Relaxed surfaces of TiNiSn (F-43m)

Miller indices refer to the conventional cell with roughly a = 5.9 Å. A slab's termination, or an adsorbate's site, needn't be the most stable one. Unless it was free, the lattice is the bulk crystal's, which may come from another functional.

A (111) slab (5 Ni, 5 Sn and 5 Ti atoms), relaxed in r2SCAN with the first 7 atoms held:
15
Lattice="4.1756 0 0 -2.0878 3.6161 0 0 0 30.042" pbc="T T F"
Ni 0 0 11.612
Ti 0 2.411 12.464
Sn 0 0 14.169
Ni 0 2.411 15.021
Ti 2.088 1.205 15.873
Sn 0 2.411 17.578
Ni 2.088 1.205 18.43
Sn 0 2.411 7.533
Ni 2.088 1.205 8.23
Ti 0 0 9.029
Sn 2.088 1.205 10.772
Ti 0 0 19.288
Sn 2.088 1.205 20.992
Ni 0 0 21.9
Ti 0 2.411 22.548

A (100) slab (10 Ni, 10 Sn and 10 Ti atoms), relaxed in r2SCAN:
30
Lattice="5.9051 0 0 0 5.9051 0 0 0 29.4628" pbc="T T F"
Ni 1.476 4.429 7.591
Sn 3.072 0.119 8.709
Sn 5.786 2.833 8.709
Ti 2.871 3.035 8.922
Ti 0.082 5.823 8.922
Ni 1.476 1.476 10.316
Ni 4.429 4.429 10.316
Sn 5.9 0.005 11.801
Sn 2.958 2.947 11.801
Ti 0.01 2.962 11.753
Ti 2.943 5.896 11.753
Ni 4.429 1.476 13.251
Ni 1.476 4.429 13.252
Ti 0.001 0 14.731
Sn 2.955 0 14.731
Ti 2.951 2.953 14.731
Sn 5.903 2.953 14.731
Ni 1.476 1.476 16.21
Ni 4.429 4.429 16.212
Ti 2.943 0.009 17.71
Ti 0.01 2.943 17.71
Sn 2.958 2.958 17.662
Sn 5.9 5.9 17.662
Ni 4.429 1.476 19.146
Ni 1.476 4.429 19.147
Ti 0.082 0.082 20.541
Ti 2.871 2.871 20.541
Sn 5.786 3.072 20.753
Sn 3.072 5.786 20.753
Ni 1.476 1.476 21.872

A (110) slab (7 Ni, 7 Sn and 7 Ti atoms), relaxed in r2SCAN:
21
Lattice="4.1756 0 0 0 5.9051 0 0 0 27.2267" pbc="T T F"
Sn 0 3.049 7.175
Ti 0 0.074 7.499
Ni 2.088 1.489 7.504
Ti 2.088 2.905 9.386
Ni 0 4.435 9.42
Sn 2.088 5.853 9.488
Ni 2.088 1.451 11.539
Sn 0 2.938 11.51
Ti 0 5.895 11.538
Ti 2.088 2.925 13.613
Ni 0 4.406 13.613
Sn 2.088 5.875 13.613
Ni 2.088 1.451 15.688
Sn 0 2.938 15.716
Ti 0 5.895 15.689
Sn 2.088 5.853 17.739
Ti 2.088 2.905 17.841
Ni 0 4.435 17.807
Ti 0 0.074 19.728
Ni 2.088 1.489 19.723
Sn 0 3.049 20.051

A (331) slab (10 Ni, 10 Sn and 10 Ti atoms), relaxed in r2SCAN with the first 12 atoms held:
30
Lattice="4.1756 0 0 2.0878 9.1004 0 0 0 27.5699" pbc="T T F"
Sn 4.176 3.832 11.414
Ni 2.088 2.395 11.753
Ti 4.176 0.958 12.092
Sn 2.088 7.185 12.769
Ni 4.176 5.748 13.108
Ti 2.088 4.311 13.446
Sn 2.088 1.437 14.124
Ni 0 0 14.462
Ti 4.176 7.664 14.801
Sn 4.176 4.79 15.478
Ni 2.088 3.353 15.817
Ti 4.176 1.916 16.156
Sn 4.176 2.718 7.474
Ni 2.088 1.385 7.807
Ti 2.088 9.026 8.165
Sn 2.088 6.213 8.572
Ni 4.176 4.757 9.036
Ti 2.088 3.388 9.327
Sn 2.088 0.463 10.114
Ni 2.088 8.13 10.39
Ti 4.176 6.676 10.691
Sn 2.088 8.143 16.847
Ni 4.176 6.72 17.187
Ti 2.088 5.255 17.529
Sn 2.088 2.319 18.146
Ni 4.176 0.944 18.565
Ti 4.176 8.61 18.841
Ni 2.088 4.282 19.717
Sn 4.176 5.847 19.676
Ti 4.176 2.991 19.952

A (210) slab (20 Ni, 20 Sn and 20 Ti atoms), relaxed in r2SCAN:
60
Lattice="5.9051 0 0 0 13.2043 0 0 0 27.9043" pbc="T T F"
Ni 4.243 1.912 7.545
Sn 2.662 13.105 7.789
Sn 5.839 6.641 7.913
Ti 5.722 0.159 8.249
Ti 2.892 6.766 8.216
Ni 1.556 4.754 8.769
Ni 4.393 11.323 8.776
Sn 0.041 2.785 9.234
Sn 2.926 9.308 9.229
Ti 2.974 2.573 9.385
Ti 5.898 9.174 9.388
Ni 1.436 0.691 10.009
Ni 4.431 7.3 10.033
Ti 0.09 5.306 10.618
Ti 3.008 11.91 10.587
Sn 3.057 5.268 10.687
Sn 0.061 11.851 10.677
Ni 4.476 3.28 11.313
Ni 1.507 9.886 11.307
Ti 0.012 1.336 11.953
Sn 2.969 1.311 11.984
Sn 0.035 7.919 11.998
Ti 2.981 7.94 11.975
Ni 1.531 5.948 12.629
Ni 4.466 12.547 12.628
Sn 0.047 3.969 13.282
Ti 2.995 3.956 13.292
Ti 0.033 10.563 13.299
Sn 2.985 10.572 13.282
Ni 1.503 1.977 13.95
Ni 4.456 8.586 13.954
Ti 2.985 0.001 14.605
Ti 0.042 6.607 14.612
Sn 2.999 6.594 14.622
Sn 0.033 13.196 14.622
Ni 4.483 4.615 15.275
Ni 1.513 11.221 15.277
Ti 0.028 2.623 15.929
Sn 2.988 2.645 15.906
Sn 0.016 9.253 15.92
Ti 2.964 9.227 15.951
Ni 4.46 0.677 16.598
Ni 1.523 7.284 16.592
Sn 0.104 5.295 17.217
Sn 3.014 11.917 17.227
Ti 3.042 5.257 17.287
Ti 0.056 11.858 17.318
Ni 1.479 3.263 17.871
Ni 4.389 9.872 17.896
Ti 2.945 1.389 18.517
Ti 0.022 7.991 18.519
Sn 5.879 1.255 18.675
Sn 2.994 7.778 18.67
Ni 4.508 5.809 19.135
Ni 1.44 12.445 19.128
Ti 5.844 3.798 19.688
Ti 2.769 10.404 19.656
Sn 2.886 3.922 19.991
Sn 5.615 10.663 20.115
Ni 1.291 8.651 20.359
